Relaxed structures from a DFT study of an O vacancy in amorphous In-Ga-Zn oxide (In:Ga:Zn = 1:1:4)

They can include metastable forms and reference structures, such as a clean host or a free molecule. Learned potentials proposed many of the starting structures, and made any amorphous part.

A periodic cell (Ga12In12O83Zn48, charge +2), relaxed in r2SCAN:
155
Lattice="12.5053 0 0 0 12.5053 0 0 0 12.5053" pbc="T T T"
O 1.317 1.828 0.26
Zn 3.574 8.194 0.284
Ga 3.284 5.078 0.529
Zn 10.744 7.465 0.45
O 5.686 11.044 0.517
O 9.784 5.746 0.695
O 5.43 7.864 0.677
In 7.928 4.796 0.775
Zn 1.363 9.704 0.847
O 6.244 3.223 0.948
O 1.447 5.186 0.89
Zn 6.752 9.469 0.891
O 0.36 11.301 1.109
Ga 7.429 1.795 1.219
Zn 0.697 3.427 1.154
O 10.048 12.502 1.513
Zn 1.401 0.405 1.583
In 10.713 1.983 1.712
O 8.807 2.945 1.798
O 2.229 8.252 1.786
O 3.295 0.491 2.051
Zn 1.042 6.664 2.131
O 4.189 5.19 2.154
O 11.639 6.971 2.213
In 5.111 12.026 2.2
Zn 5.485 6.877 2.331
Zn 10.619 5.269 2.426
O 7.059 5.763 2.443
O 11.747 3.715 2.499
O 6.885 0.703 2.642
Zn 5.78 4.107 2.636
O 7.141 9.656 2.688
O 12.407 1.013 2.802
In 11.468 11.535 2.864
O 12.069 9.536 3.345
O 2.02 3.147 3.366
Zn 8.559 0.237 3.747
Zn 2.976 1.434 3.736
Ga 11.118 8.01 3.663
Zn 2.883 8.112 3.679
Zn 8.726 3.271 3.813
Zn 3.075 4.681 3.842
O 9.285 7.98 3.774
O 1.825 6.299 3.945
O 4.818 7.81 3.888
O 6.813 3.33 4.041
Zn 8.146 6.338 4.008
Ga 8.451 9.613 3.974
O 9.571 11.099 4.036
O 9.835 1.695 4.063
In 0.13 2.813 4.122
O 9.589 5.002 4.077
Zn 5.755 9.501 4.123
O 5.021 11.287 4.1
Zn 6.155 1.483 4.412
O 4.433 2.125 4.76
Zn 0.64 9.827 4.967
O 2.552 9.396 5.08
O 12.123 11.532 5.081
O 2.389 0.162 5.201
O 11.878 7.292 5.191
Zn 3.557 11.124 5.334
O 4.147 5.098 5.439
Ga 0.678 6.033 5.385
O 7.275 9.742 5.393
Zn 5.877 4.127 5.54
O 6.882 5.96 5.538
O 7.462 0.608 5.565
Zn 5.071 6.883 5.628
O 12.286 4.432 5.705
O 12.295 1.792 5.863
Zn 10.29 4.787 5.905
Zn 10.38 11.095 5.928
Ga 0.735 0.194 5.956
Zn 10.33 1.517 5.959
In 6.712 11.423 6.538
Zn 4.017 1.951 6.595
O 10.005 9.354 6.638
O 9.462 3.112 6.796
Zn 11.499 8.208 6.873
O 0.583 9.357 6.903
O 4.814 10.606 6.903
O 5.91 2.891 7.039
O 9.611 6.22 7.014
O 1.668 6.275 6.96
O 9.906 0.008 7.14
Zn 3.1 4.801 7.06
O 2.301 3.018 7.23
Ga 7.772 6.111 7.159
O 4.406 7.744 7.208
In 2.545 8.626 7.199
Zn 0.342 3.102 7.292
In 7.764 1.844 7.412
O 0.756 0.062 7.777
O 7.349 7.757 7.791
Ga 8.712 8.976 7.823
O 3.87 0.857 8.178
O 7.479 10.283 8.203
Zn 0.61 10.743 8.313
O 6.624 0.348 8.373
In 5.688 8.95 8.38
Zn 2.014 1.308 8.47
O 7.303 4.929 8.456
Zn 4.006 11.479 8.455
Zn 5.634 4.008 8.622
O 11.932 7.332 8.594
Zn 10.136 3.278 8.71
Ga 1.002 6.397 8.725
O 2.523 10.281 8.673
O 11.903 2.547 8.893
O 3.935 4.889 8.888
Zn 10.188 6.493 8.858
O 9.034 1.67 9.217
In 10.376 12.392 9.171
O 2.227 7.686 9.276
O 9.533 8.4 9.483
O 11.585 10.623 9.472
Zn 5.185 1.154 9.599
Zn 7.163 11.537 9.694
O 10.002 4.903 9.793
Zn 3.791 6.593 9.836
O 1.139 5.048 9.922
O 5.329 10.739 9.877
Zn 2.675 3.853 9.959
O 6.109 2.777 10.127
O 5.243 7.795 10.088
O 1.962 2.089 10.201
Zn 7.998 4.905 10.194
In 11.68 8.63 10.335
Zn 2.313 9.385 10.367
O 8.857 11.243 10.609
Zn 7.934 2.083 10.74
In 12.485 2.078 10.899
Ga 8.978 9.406 10.989
O 11.23 0.326 11.115
O 4.29 0.448 11.232
O 11.872 6.844 11.482
Ga 6.233 7.382 11.542
O 0.694 9.572 11.461
O 8.559 3.705 11.601
O 6.651 5.594 11.627
Zn 1.078 6.084 11.604
Ga 4.6 11.164 11.55
Zn 5.573 3.738 11.69
Zn 10.461 4.598 11.671
Zn 12.108 11.197 11.715
O 3.124 6.519 11.823
O 7.52 8.697 11.782
Zn 3.036 1.684 11.916
O 3.639 3.694 11.869
O 3.264 9.937 11.975
O 10.434 9.221 12.095
O 7.791 0.866 12.215
Zn 9.418 12.323 12.216
O 11.483 3.127 12.393

A periodic cell (Ga12In12O83Zn48, charge +2), relaxed in HSE06:
155
Lattice="12.5053 0 0 0 12.5053 0 0 0 12.5053" pbc="T T T"
O 1.287 1.807 0.248
Zn 3.584 8.163 0.29
Zn 10.767 7.449 0.43
Ga 3.275 5.058 0.539
O 5.649 11.042 0.523
O 9.8 5.717 0.667
O 5.436 7.86 0.68
In 7.929 4.799 0.779
Zn 1.441 9.733 0.779
O 1.44 5.18 0.883
Zn 6.736 9.48 0.891
O 6.258 3.22 0.954
Zn 0.634 3.435 1.072
Ga 7.437 1.797 1.223
O 0.434 11.302 1.205
O 10.155 12.463 1.449
Zn 1.414 0.455 1.639
In 10.707 1.946 1.763
O 8.82 2.932 1.791
O 2.228 8.251 1.772
O 3.322 0.574 2.041
Zn 1.039 6.67 2.13
O 4.189 5.185 2.155
O 11.63 6.961 2.223
In 5.092 12.067 2.174
Zn 5.497 6.87 2.331
Zn 10.623 5.255 2.418
O 7.07 5.753 2.439
O 11.744 3.691 2.483
O 6.879 0.703 2.638
Zn 5.785 4.105 2.628
O 7.176 9.616 2.676
O 12.403 1.017 2.844
In 11.483 11.526 2.898
O 2.043 3.162 3.432
O 12.041 9.529 3.37
Ga 11.113 7.996 3.675
Zn 2.897 8.119 3.666
Zn 8.525 0.215 3.81
Zn 2.997 1.457 3.768
Zn 8.719 3.268 3.805
O 9.286 7.969 3.79
Zn 3.079 4.715 3.859
O 4.829 7.804 3.886
O 9.806 1.674 4.05
O 6.807 3.331 4.042
O 1.817 6.314 3.953
Zn 8.152 6.326 4.017
Ga 8.465 9.604 3.973
O 9.572 11.097 4.026
O 4.975 11.253 4.019
In 0.153 2.842 4.113
O 9.594 4.987 4.072
Zn 5.772 9.508 4.085
Zn 6.165 1.489 4.413
O 4.454 2.103 4.804
Zn 0.643 9.823 4.961
O 2.554 9.391 5.072
O 12.115 11.528 5.094
O 2.366 0.139 5.155
O 11.862 7.283 5.206
Zn 3.556 11.12 5.298
Ga 0.676 6.049 5.396
O 7.272 9.78 5.367
O 4.159 5.096 5.461
O 7.439 0.588 5.584
Zn 5.889 4.121 5.556
O 6.898 5.947 5.552
Zn 5.085 6.88 5.628
O 12.292 4.441 5.691
O 12.296 1.81 5.836
Ga 0.731 0.212 5.929
Zn 10.339 1.525 5.95
Zn 10.293 4.79 5.906
Zn 10.372 11.083 5.941
Zn 4.047 1.975 6.637
O 9.98 9.336 6.623
In 6.715 11.406 6.558
O 9.447 3.096 6.797
Zn 11.497 8.222 6.889
O 0.599 9.334 6.881
O 4.819 10.616 6.881
O 1.656 6.277 6.975
O 9.885 0.015 7.128
O 5.948 2.89 7.06
Zn 3.097 4.818 7.078
O 9.619 6.188 7.055
O 2.312 3.024 7.247
Ga 7.783 6.106 7.171
O 4.401 7.766 7.196
In 2.553 8.645 7.19
Zn 0.353 3.111 7.274
In 7.775 1.812 7.42
O 0.774 0.086 7.745
O 7.346 7.765 7.746
Ga 8.718 8.963 7.837
O 3.877 0.851 8.194
O 7.468 10.261 8.207
Zn 0.595 10.764 8.254
O 6.632 0.334 8.387
In 5.696 8.925 8.374
Zn 4.012 11.469 8.434
Zn 2.026 1.315 8.471
O 7.28 4.971 8.486
Zn 5.645 4.003 8.638
O 11.93 7.368 8.622
O 2.506 10.297 8.639
Zn 10.13 3.264 8.709
Ga 1 6.444 8.737
O 11.919 2.603 8.891
O 3.941 4.884 8.899
Zn 10.22 6.485 8.895
O 9.038 1.645 9.223
In 10.331 12.332 9.156
O 2.243 7.71 9.28
O 11.484 10.564 9.26
O 9.501 8.377 9.496
Zn 5.177 1.141 9.617
Zn 7.138 11.502 9.698
O 9.987 4.891 9.819
Zn 3.795 6.596 9.835
O 1.151 5.088 9.919
O 5.306 10.717 9.879
Zn 2.656 3.862 9.958
O 6.099 2.764 10.14
O 5.271 7.773 10.076
O 1.947 2.096 10.203
Zn 7.99 4.925 10.211
In 11.673 8.735 10.337
Zn 2.292 9.425 10.339
O 8.841 11.225 10.606
Zn 7.92 2.062 10.735
In 12.472 2.05 10.864
Ga 8.966 9.388 10.993
O 11.251 0.289 11.055
O 4.261 0.425 11.236
O 0.674 9.753 11.407
O 11.984 7.005 11.496
Ga 6.235 7.383 11.548
Ga 4.579 11.15 11.547
O 8.51 3.686 11.609
Zn 1.109 6.108 11.597
Zn 5.577 3.731 11.702
Zn 10.392 4.483 11.682
O 6.661 5.603 11.651
O 3.152 6.495 11.832
O 7.502 8.707 11.782
Zn 3.019 1.688 11.919
O 3.643 3.683 11.882
Zn 12.137 11.32 11.897
O 3.252 9.906 11.97
O 10.412 9.223 12.096
O 7.792 0.857 12.228
Zn 9.399 12.302 12.206
O 11.463 3.058 12.375

A periodic cell (Ga12In12O83Zn48, charge +2), relaxed in r2SCAN:
155
Lattice="12.5053 0 0 0 12.5053 0 0 0 12.5053" pbc="T T T"
O 1.205 1.863 0.192
Zn 3.488 8.531 0.545
Ga 3.685 5.199 0.569
In 7.778 5.464 0.606
Zn 11.04 7.216 0.64
O 5.391 11.119 0.619
O 9.905 5.628 0.657
O 5.428 8.129 0.774
O 1.73 5.202 0.941
Zn 6.698 9.712 0.899
O 0.366 11.132 0.938
O 5.955 2.824 1.144
Ga 7.433 1.745 1.23
O 10.089 12.278 1.219
In 10.715 1.8 1.312
Zn 0.731 9.279 1.307
Zn 1.194 3.392 1.392
Zn 1.352 0.316 1.459
O 8.876 2.811 1.697
O 3.15 0.607 2.046
O 2.209 8.238 2.008
O 11.792 3.529 2.149
In 4.999 12.259 2.226
Zn 1.204 6.485 2.264
Zn 10.65 5.042 2.386
O 4.269 5.247 2.363
O 11.754 6.742 2.434
Zn 5.496 7.022 2.408
O 7.088 5.894 2.483
O 12.324 0.865 2.633
Zn 5.884 4.122 2.563
O 6.955 0.628 2.695
O 7.182 9.435 2.695
In 11.357 11.483 2.773
O 12.107 9.47 3.131
O 1.87 3.163 3.343
Zn 8.762 3.235 3.64
Ga 11.186 7.946 3.723
Zn 2.858 1.471 3.769
Zn 2.907 8.061 3.836
Zn 8.569 0.293 3.875
In 12.367 2.671 3.938
Zn 3.112 4.613 3.896
O 9.376 8.002 3.899
O 6.883 3.388 4.044
O 9.592 4.986 4.004
Zn 8.199 6.374 4.031
O 4.84 7.894 4.012
Ga 8.476 9.623 3.967
O 9.59 11.122 4.037
O 9.924 1.724 4.074
O 1.883 6.254 4.112
Zn 5.795 9.603 4.117
O 4.978 11.331 4.051
Zn 6.167 1.563 4.354
O 4.412 2.164 4.661
Zn 0.613 9.789 5.015
O 12.115 11.454 5.04
O 2.357 0.138 5.167
O 2.522 9.416 5.162
O 12.066 7.516 5.306
Zn 3.579 11.158 5.33
O 7.33 9.879 5.385
Zn 5.938 4.2 5.518
O 12.172 4.429 5.532
O 4.171 5.106 5.504
Ga 0.635 6.006 5.45
O 6.905 6.035 5.542
O 7.45 0.704 5.578
Zn 5.058 6.896 5.684
O 12.281 1.756 5.759
Zn 10.219 4.788 5.843
Ga 0.709 0.158 5.928
Zn 10.3 1.622 5.981
Zn 10.389 11.163 5.979
Zn 4.059 1.975 6.516
In 6.761 11.511 6.59
O 9.392 3.211 6.753
O 10.113 9.467 6.848
O 4.867 10.618 6.889
O 2.254 2.937 7.012
O 5.888 2.972 7.023
Zn 3.038 4.691 7.027
O 9.61 6.221 7.013
O 9.914 0.129 7.14
Zn 0.315 3.153 7.099
O 1.51 6.059 7.101
Zn 11.607 8.315 7.059
O 0.598 9.529 7.066
Ga 7.756 6.206 7.167
In 2.581 8.81 7.246
O 4.408 7.754 7.324
In 7.713 1.947 7.417
O 0.753 0.123 7.753
O 7.392 7.864 7.801
Ga 8.754 9.086 7.949
O 3.897 0.909 8.103
O 7.502 10.365 8.235
O 6.69 0.384 8.399
Zn 2.045 1.415 8.398
In 5.75 9.094 8.444
O 7.191 5.101 8.502
Zn 0.752 10.914 8.512
Zn 4.118 11.562 8.456
Zn 10.066 3.593 8.633
O 11.837 2.821 8.722
Zn 5.628 3.991 8.679
O 2.68 10.353 8.696
O 3.893 4.879 8.819
Zn 10.162 6.578 8.822
O 11.936 7.388 8.841
Ga 1.005 6.407 8.859
Zn 4.011 6.754 9.107
In 10.359 0.446 9.152
O 8.947 2.068 9.214
O 2.264 7.721 9.212
Zn 5.195 1.126 9.583
O 9.515 8.411 9.591
Zn 7.365 11.542 9.806
O 9.919 5.075 9.901
O 5.409 10.822 9.906
O 2.033 2.321 10.075
O 6.013 2.766 10.147
O 5.271 7.806 10.05
Zn 2.749 4.112 10.198
Zn 7.93 5.432 10.189
O 1.123 5.254 10.26
Zn 2.257 9.35 10.335
O 0.332 10.162 10.286
O 9.232 11.668 10.286
O 12 0.343 10.413
In 11.555 8.621 10.588
In 0.078 2.334 10.712
Zn 7.876 2.213 10.8
O 4.153 0.457 11.137
Ga 8.604 8.588 11.286
O 7.611 7.009 11.502
Ga 4.509 11.198 11.52
O 8.046 4.059 11.598
Zn 10.073 4.296 11.701
Ga 5.562 7.125 11.697
Zn 12.414 11.55 11.664
Zn 2.959 1.735 11.844
Zn 1.47 6.385 11.811
O 7.758 10.082 11.849
O 10.979 2.689 11.928
Zn 5.563 3.444 11.87
O 3.122 9.995 11.863
O 3.573 3.687 11.967
O 3.43 6.766 12.026
O 7.748 0.878 12.166
O 10.21 8.637 12.187
Zn 8.943 11.777 12.209
O 0.262 7.842 12.258
O 5.663 5.406 12.413

A periodic cell (Ga12In12O83Zn48, charge +2), relaxed in HSE06:
155
Lattice="12.5053 0 0 0 12.5053 0 0 0 12.5053" pbc="T T T"
O 1.206 1.855 0.191
Zn 3.482 8.535 0.542
Ga 3.682 5.198 0.567
In 7.779 5.503 0.591
Zn 11.04 7.215 0.637
O 5.379 11.119 0.616
O 9.899 5.634 0.667
O 5.418 8.123 0.772
O 1.732 5.203 0.949
Zn 6.679 9.706 0.91
O 0.374 11.143 0.925
O 5.974 2.819 1.137
Ga 7.438 1.73 1.232
O 10.122 12.274 1.197
In 10.73 1.794 1.299
Zn 0.727 9.296 1.312
Zn 1.183 3.388 1.388
Zn 1.357 0.318 1.462
O 8.895 2.76 1.707
O 2.204 8.251 2.009
O 3.156 0.6 2.059
O 11.787 3.52 2.165
In 4.988 12.249 2.218
Zn 1.206 6.495 2.267
Zn 10.657 5.045 2.391
O 4.271 5.235 2.353
O 11.753 6.754 2.435
Zn 5.492 7.009 2.404
Zn 5.9 4.12 2.543
O 7.095 5.894 2.467
O 12.314 0.864 2.636
O 6.939 0.616 2.693
O 7.195 9.415 2.696
In 11.352 11.492 2.769
O 12.092 9.486 3.125
O 1.867 3.159 3.348
Zn 8.767 3.221 3.635
Ga 11.188 7.957 3.72
Zn 2.868 1.471 3.777
Zn 2.913 8.071 3.835
Zn 8.559 0.284 3.894
In 12.377 2.662 3.934
Zn 3.109 4.621 3.889
O 9.383 8.004 3.907
O 6.882 3.389 4.037
O 9.587 4.975 4.003
Zn 8.201 6.365 4.027
O 4.842 7.884 4.01
Ga 8.482 9.621 3.963
O 9.594 11.118 4.023
O 4.947 11.29 4.007
O 9.905 1.706 4.102
O 1.879 6.258 4.115
Zn 5.81 9.593 4.112
Zn 6.182 1.565 4.352
O 4.425 2.133 4.679
Zn 0.615 9.802 5.019
O 12.116 11.46 5.048
O 2.342 0.132 5.163
O 2.518 9.416 5.166
O 12.069 7.528 5.298
Zn 3.574 11.163 5.306
Ga 0.626 6.013 5.446
O 7.34 9.908 5.374
Zn 5.945 4.194 5.519
O 12.166 4.439 5.514
O 4.173 5.097 5.504
O 6.911 6.029 5.55
O 7.438 0.689 5.599
Zn 5.06 6.886 5.681
O 12.287 1.77 5.753
Zn 10.208 4.774 5.843
Ga 0.704 0.17 5.932
Zn 10.309 1.624 5.998
Zn 10.39 11.155 5.977
Zn 4.073 1.983 6.532
In 6.762 11.503 6.606
O 9.381 3.199 6.771
O 10.115 9.472 6.872
O 4.873 10.622 6.885
O 2.269 2.937 7.013
O 5.911 2.977 7.034
Zn 3.038 4.697 7.032
O 9.607 6.205 7.023
O 9.935 0.12 7.149
Zn 0.331 3.182 7.079
O 1.483 6.027 7.103
Zn 11.613 8.323 7.058
O 0.608 9.525 7.066
Ga 7.758 6.209 7.172
In 2.596 8.843 7.243
O 4.403 7.772 7.315
In 7.712 1.936 7.425
O 0.762 0.134 7.752
O 7.392 7.874 7.777
Ga 8.755 9.082 7.961
O 3.909 0.908 8.116
O 7.492 10.351 8.236
O 6.7 0.378 8.407
Zn 2.059 1.425 8.396
In 5.755 9.081 8.442
O 7.17 5.139 8.517
Zn 0.75 10.92 8.496
Zn 4.134 11.56 8.453
Zn 10.077 3.571 8.646
O 11.88 2.907 8.723
Zn 5.633 4 8.684
O 2.675 10.371 8.686
O 3.893 4.886 8.82
Zn 10.174 6.562 8.825
O 11.934 7.392 8.848
Ga 1.008 6.423 8.852
Zn 4.004 6.765 9.091
In 10.305 0.394 9.163
O 8.954 2.045 9.22
O 2.263 7.74 9.184
Zn 5.199 1.136 9.594
O 9.51 8.4 9.594
Zn 7.348 11.522 9.811
O 9.905 5.068 9.905
O 5.401 10.806 9.908
O 5.278 7.794 10.042
O 2.016 2.326 10.079
O 6.02 2.774 10.153
Zn 2.737 4.117 10.195
Zn 7.932 5.427 10.197
O 1.139 5.287 10.255
Zn 2.243 9.372 10.318
O 0.308 10.168 10.275
O 9.214 11.621 10.294
O 11.944 0.355 10.407
In 11.557 8.618 10.585
In 0.06 2.324 10.683
Zn 7.876 2.223 10.808
O 4.147 0.452 11.136
Ga 8.612 8.589 11.289
O 7.61 7.019 11.506
Ga 4.502 11.198 11.518
O 8.047 4.067 11.621
Zn 10.071 4.3 11.712
Ga 5.548 7.127 11.695
Zn 12.396 11.556 11.652
Zn 2.951 1.744 11.831
Zn 1.471 6.385 11.82
O 3.123 9.99 11.85
O 11.019 2.718 11.947
Zn 5.567 3.458 11.876
O 7.765 10.064 11.879
O 3.577 3.695 11.962
O 3.432 6.765 12.033
O 7.752 0.875 12.165
O 0.257 7.842 12.248
O 10.222 8.631 12.17
Zn 8.928 11.764 12.221
O 5.668 5.417 12.411

A periodic cell (Ga12In12O83Zn48, charge +2), relaxed in r2SCAN:
155
Lattice="12.5053 0 0 0 12.5053 0 0 0 12.5053" pbc="T T T"
O 1.168 1.791 0.411
Zn 11.091 7.3 0.39
In 7.771 5.41 0.528
Ga 3.6 5.173 0.645
O 9.877 5.67 0.55
Zn 3.573 8.462 0.553
O 5.283 11.045 0.607
O 5.493 8.043 0.747
Zn 6.661 9.676 0.72
O 10.567 12.157 0.767
Zn 1.033 9.365 0.91
O 1.708 5.254 1.048
In 10.958 1.772 1.19
O 6.086 2.75 1.18
O 0.56 11.155 1.201
Ga 7.556 1.652 1.278
Zn 1.2 3.432 1.457
Zn 1.49 0.326 1.691
O 9.065 2.569 1.755
O 2.322 8.32 2.032
O 11.795 3.529 2.154
Zn 1.119 6.705 2.221
O 3.293 0.448 2.315
Zn 10.686 5.089 2.261
O 11.672 6.807 2.296
In 5.166 12.118 2.309
O 4.259 5.162 2.404
O 7.055 5.811 2.41
Zn 5.422 6.875 2.353
O 7.141 9.826 2.535
Zn 5.906 4.054 2.594
O 7.06 0.56 2.754
O 12.284 0.845 2.755
In 11.479 11.395 2.755
O 1.853 3.194 3.412
O 12.016 9.41 3.371
Zn 8.851 3.242 3.639
O 9.198 7.994 3.556
Ga 11.022 7.878 3.655
Zn 2.943 1.622 3.811
Ga 8.52 9.695 3.757
O 9.629 11.174 3.778
Zn 2.978 4.744 3.938
O 9.569 5.03 3.875
Zn 2.913 8.133 3.872
Zn 5.832 9.415 3.918
In 12.293 2.709 4.01
Zn 8.108 6.345 3.965
O 4.848 7.796 3.974
Zn 8.729 0.343 4.055
O 6.966 3.359 4.057
O 1.812 6.42 4.154
O 5.177 11.264 4.238
Zn 6.249 1.554 4.295
O 9.948 1.817 4.34
O 4.545 2.246 4.672
Zn 0.669 9.691 4.914
O 2.613 9.607 5.109
O 7.391 9.62 5.233
Zn 3.534 11.279 5.239
O 11.402 7.028 5.26
O 12.326 11.396 5.338
O 2.515 0.366 5.356
O 12.221 4.467 5.405
Zn 5.836 4.061 5.502
O 4.12 5.106 5.537
O 6.87 5.917 5.502
O 7.33 0.535 5.637
Zn 10.424 5.291 5.582
Ga 0.611 6.268 5.575
Zn 5.077 6.855 5.706
O 12.34 1.792 5.863
Ga 0.835 0.25 6.092
In 6.489 11.225 6.131
Zn 10.405 1.756 6.233
O 0.809 8.224 6.327
O 9.948 9.289 6.429
Zn 10.728 11.069 6.4
Zn 4.046 1.89 6.488
O 2.374 2.91 7.029
Zn 0.446 3.409 7.009
Zn 11.496 8.313 6.961
O 4.707 10.526 6.954
O 5.874 2.855 7.074
O 9.144 2.943 7.131
Zn 3.029 4.72 7.089
O 9.804 0.146 7.171
O 9.494 5.86 7.197
Ga 7.643 6.107 7.165
In 2.584 8.864 7.194
O 1.226 5.638 7.268
O 4.334 7.716 7.312
In 7.595 1.656 7.427
O 7.195 7.863 7.516
Ga 8.518 9.115 7.506
O 0.952 0.292 7.913
O 7.375 10.495 8.01
O 4.116 0.848 8.166
O 11.535 10.583 8.302
Zn 10.088 3.99 8.373
In 5.676 9.087 8.446
Zn 2.277 1.557 8.469
Zn 3.931 11.5 8.492
O 11.794 3.115 8.556
O 6.907 5.214 8.56
Zn 5.509 3.901 8.683
O 2.432 10.329 8.688
O 11.808 7.549 8.805
O 3.823 4.875 8.897
Ga 0.819 6.45 8.901
Zn 10.059 6.736 8.9
In 10.62 12.429 9.018
Zn 3.927 6.76 9.101
Zn 0.746 11.307 9.068
O 2.169 7.696 9.17
O 7.302 0.766 9.305
O 9.178 8.486 9.268
Zn 5.214 1.029 9.779
Zn 7.463 11.318 9.85
O 9.831 5.147 9.895
O 5.329 10.852 9.883
O 5.204 7.819 10.049
In 11.074 9.399 10.023
O 1.979 2.391 10.149
Zn 7.846 5.262 10.157
O 5.808 2.801 10.253
Zn 2.685 4.196 10.309
O 1.011 5.283 10.316
O 9.507 11.258 10.285
O 12.056 0.376 10.424
In 12.46 2.444 10.422
Zn 2.005 9.225 10.385
Zn 7.604 2.071 10.842
O 0.324 10.261 10.771
Ga 8.498 8.481 11.085
O 3.984 0.395 11.182
O 7.544 6.92 11.414
O 8.081 3.884 11.55
Ga 4.379 11.136 11.519
Zn 10.09 4.318 11.646
O 7.665 10.029 11.623
Ga 5.514 7.021 11.651
O 11.052 2.747 11.844
Zn 1.43 6.372 11.844
O 10.198 8.549 11.761
O 3.061 9.863 11.84
Zn 2.787 1.695 11.877
Zn 5.427 3.384 12.005
O 3.457 6.693 12.025
Zn 12.159 11.715 12.016
O 3.463 3.646 12.085
Zn 9.032 11.708 12.128
O 7.824 0.733 12.223
O 5.666 5.328 12.421
O 0.412 7.834 12.449

A periodic cell (Ga12In12O83Zn48, charge +2), relaxed in HSE06:
155
Lattice="12.5053 0 0 0 12.5053 0 0 0 12.5053" pbc="T T T"
Zn 11.084 7.3 0.396
O 1.201 1.768 0.456
In 7.777 5.435 0.516
Zn 3.56 8.462 0.532
Ga 3.587 5.173 0.635
O 9.874 5.672 0.561
O 5.277 11.064 0.613
O 5.477 8.044 0.736
Zn 6.64 9.677 0.72
O 10.565 12.17 0.751
Zn 1.016 9.357 0.923
O 1.704 5.245 1.046
In 10.963 1.778 1.192
O 6.095 2.749 1.167
O 0.541 11.149 1.186
Ga 7.551 1.645 1.28
Zn 1.191 3.421 1.471
Zn 1.486 0.303 1.715
O 9.072 2.528 1.769
O 2.318 8.32 2.021
O 11.789 3.521 2.184
Zn 1.121 6.698 2.22
Zn 10.694 5.095 2.268
O 11.675 6.817 2.302
Zn 5.422 6.866 2.335
In 5.156 12.108 2.32
O 3.278 0.385 2.383
O 4.259 5.157 2.384
O 7.061 5.812 2.393
O 7.142 9.792 2.527
Zn 5.917 4.054 2.571
In 11.445 11.391 2.694
O 7.032 0.56 2.752
O 12.252 0.83 2.758
O 1.851 3.179 3.425
O 12.004 9.436 3.368
Zn 8.848 3.238 3.641
O 9.21 7.995 3.559
Ga 11.03 7.893 3.655
Ga 8.519 9.688 3.74
O 9.614 11.172 3.725
Zn 2.946 1.612 3.838
Zn 2.981 4.741 3.927
O 9.568 5.025 3.876
Zn 2.922 8.134 3.856
Zn 5.84 9.41 3.92
In 12.298 2.698 4.016
Zn 8.11 6.338 3.954
O 4.853 7.789 3.961
Zn 8.724 0.335 4.054
O 6.956 3.36 4.051
O 1.818 6.421 4.146
O 5.183 11.255 4.239
Zn 6.257 1.553 4.31
O 9.92 1.811 4.365
O 4.548 2.229 4.69
Zn 0.676 9.713 4.905
O 2.621 9.606 5.096
O 7.399 9.625 5.217
Zn 3.53 11.283 5.212
O 11.421 7.039 5.252
O 2.512 0.363 5.397
O 12.234 4.475 5.398
O 12.348 11.389 5.399
Zn 5.832 4.053 5.503
O 4.118 5.097 5.531
O 6.878 5.915 5.509
Zn 10.443 5.308 5.566
Ga 0.622 6.275 5.565
O 7.315 0.52 5.663
Zn 5.079 6.842 5.69
O 12.332 1.795 5.859
Ga 0.831 0.262 6.122
In 6.502 11.203 6.129
Zn 10.391 1.738 6.247
O 0.822 8.236 6.317
O 9.951 9.28 6.449
Zn 10.738 11.053 6.414
Zn 4.033 1.892 6.504
Zn 0.446 3.417 6.997
Zn 11.514 8.315 6.962
O 4.736 10.512 6.957
O 2.368 2.914 7.051
O 5.864 2.861 7.085
Zn 3.029 4.72 7.091
O 9.824 0.12 7.179
O 9.128 2.901 7.175
O 9.505 5.846 7.195
Ga 7.655 6.106 7.165
In 2.596 8.863 7.171
O 1.241 5.663 7.254
O 4.337 7.723 7.297
In 7.56 1.66 7.433
O 7.216 7.859 7.523
Ga 8.538 9.107 7.54
O 0.918 0.321 7.942
O 7.376 10.474 8.011
O 4.103 0.845 8.183
O 11.523 10.553 8.325
Zn 10.071 4.002 8.363
In 5.686 9.071 8.431
Zn 2.275 1.558 8.489
O 11.796 3.171 8.547
Zn 3.959 11.488 8.483
O 6.934 5.209 8.56
O 2.432 10.336 8.64
Zn 5.52 3.92 8.694
O 11.817 7.547 8.805
O 3.826 4.883 8.896
Ga 0.838 6.468 8.886
Zn 10.077 6.725 8.901
Zn 0.74 11.285 9.021
In 10.592 12.381 9.024
Zn 3.923 6.772 9.09
O 2.177 7.718 9.151
O 7.29 0.77 9.297
O 9.195 8.473 9.284
Zn 5.204 1.044 9.786
Zn 7.445 11.319 9.841
O 9.824 5.148 9.901
O 5.33 10.845 9.886
O 5.222 7.808 10.034
In 11.097 9.372 10.037
O 1.938 2.402 10.162
Zn 7.851 5.278 10.169
O 5.818 2.807 10.257
Zn 2.67 4.199 10.296
O 1.026 5.317 10.302
O 9.479 11.239 10.284
O 11.975 0.406 10.428
In 12.419 2.443 10.377
Zn 2.025 9.26 10.357
O 0.328 10.279 10.749
Zn 7.598 2.072 10.846
Ga 8.508 8.498 11.092
O 3.98 0.401 11.187
O 7.554 6.938 11.421
Ga 4.386 11.149 11.52
O 8.086 3.894 11.563
Ga 5.516 7.03 11.646
O 7.666 10.025 11.64
Zn 10.087 4.319 11.651
Zn 1.426 6.376 11.848
O 10.206 8.562 11.765
O 3.078 9.87 11.819
Zn 2.774 1.711 11.868
O 11.129 2.803 11.886
Zn 5.431 3.409 12.003
O 3.457 6.69 12.022
Zn 12.161 11.729 11.996
O 3.47 3.658 12.069
Zn 9.021 11.708 12.124
O 7.825 0.739 12.224
O 5.682 5.345 12.41
O 0.4 7.834 12.446
